Relaxed structures: P42/mnm IrO2(110) on Pm-3m PrHg(100)

4 cells of IrO2(110) on 5 of PrHg(100), with [1-1-2] along [012]; the film is strained by −4.3% and −4.3% in the plane and +1.9% along its normal. The learned potential PET-MAD placed the film on the substrate, for up to three pairs of terminations. DFT then relaxed up to 6 Å on each side of the interface, with the rest of the substrate held and the rest of the film rigid, and the same atoms of each slab alone.

The strained slab of P42/mnm IrO2(110) alone (32 Ir and 64 O atoms), relaxed in r2SCAN+rVV10:
96
Lattice="3.8251 7.6502 0 -7.6502 3.8251 0 0 0 25.6" pbc="T T F"
O -1.205 1.605 6.689
O -2.161 4.474 6.689
O -3.118 7.343 6.689
O -4.074 10.212 6.689
O 0.264 3.689 7.648
O -6.43 4.645 7.648
O -0.692 6.558 7.648
O -1.648 9.427 7.648
Ir -1.516 3.095 7.898
Ir -2.472 5.964 7.898
Ir 3.265 7.877 7.898
Ir -3.429 8.833 7.898
Ir -4.857 3.576 7.991
Ir 0.881 5.488 7.991
Ir -5.813 6.445 7.991
Ir -0.075 8.357 7.991
O -3.272 2.51 8.139
O -4.228 5.379 8.139
O 1.51 7.292 8.138
O -5.184 8.248 8.138
O -0.961 1.686 9.192
O -1.917 4.555 9.192
O -2.874 7.424 9.192
O -3.83 10.293 9.192
O -5.098 3.495 9.911
O 0.64 5.407 9.911
O -6.054 6.364 9.911
O -0.316 8.276 9.911
O -2.695 2.702 11.09
O -3.651 5.571 11.09
O 2.087 7.484 11.09
O -4.607 8.44 11.09
Ir -1.103 1.639 11.157
O -0.485 3.438 11.242
Ir 1.277 4.026 11.175
O -7.18 4.395 11.242
Ir -2.059 4.508 11.157
Ir -5.418 4.982 11.175
O -1.442 6.307 11.242
Ir 0.32 6.894 11.175
Ir -3.015 7.376 11.157
O -2.398 9.176 11.242
Ir -0.636 9.763 11.175
Ir -3.971 10.245 11.157
O -4.92 3.554 12.447
O 0.818 5.466 12.447
O -5.877 6.423 12.447
O -0.139 8.335 12.447
O -1.088 1.644 13.153
O -2.045 4.512 13.153
O -3.001 7.381 13.153
O -3.957 10.25 13.153
O -3.34 2.487 14.319
O -4.296 5.356 14.319
O 1.442 7.269 14.319
O -5.252 8.225 14.319
Ir -1.58 3.074 14.415
Ir -4.913 3.558 14.431
Ir 0.825 5.471 14.431
Ir -2.536 5.943 14.415
Ir -5.869 6.427 14.431
Ir 3.201 7.855 14.415
Ir -0.131 8.339 14.431
Ir -3.493 8.812 14.415
O 0.186 3.663 14.522
O -6.508 4.619 14.522
O -0.77 6.532 14.522
O -1.727 9.4 14.522
O -1.232 1.598 15.65
O -2.189 4.466 15.65
O -3.145 7.335 15.65
O -4.101 10.204 15.65
O -4.701 3.631 16.392
O 1.037 5.543 16.392
O -5.657 6.5 16.392
O 0.08 8.412 16.392
O -0.397 3.47 17.31
O -7.09 4.427 17.31
O -1.353 6.339 17.31
O -2.309 9.208 17.31
Ir -1.037 1.664 17.579
Ir -1.993 4.533 17.579
Ir -2.949 7.402 17.579
Ir -3.905 10.271 17.579
Ir 1.353 4.055 17.701
Ir -5.341 5.012 17.701
Ir 0.396 6.924 17.701
Ir -0.56 9.793 17.701
O -2.588 2.74 18.099
O -3.545 5.609 18.099
O 2.193 7.522 18.099
O -4.501 8.478 18.099
O -5.139 3.485 18.873
O 0.598 5.397 18.873
O -6.096 6.354 18.873
O -0.358 8.266 18.873
